Relaxed crystal structures

CuGaSnSe4 (I-4), relaxed in r2SCAN:
{"group": "I-4", "cell": {"a": 5.61, "c": 11.189}, "sites": [["Cu", "2a", 0, 0, 0], ["Ga", "2b", 0, 0, 0.5], ["Sn", "2c", 0, 0.5, 0.25], ["Se", "8g", 0.2286, 0.2706, 0.8757]]}

Cu2MgGeSe4 (Pmn21), relaxed in r2SCAN:
{"group": "Pmn2_1", "cell": {"a": 8.032, "b": 6.865, "c": 6.57}, "sites": [["Cu", "4b", 0.2515, 0.3263, 0], ["Mg", "2a", 0, 0.8419, -0.0082], ["Ge", "2a", 0, 0.173, 0.494], ["Se", "4b", 0.2376, 0.3444, 0.3653], ["Se", "2a", 0, 0.8399, 0.3864], ["Se", "2a", 0, 0.1935, 0.8591]]}
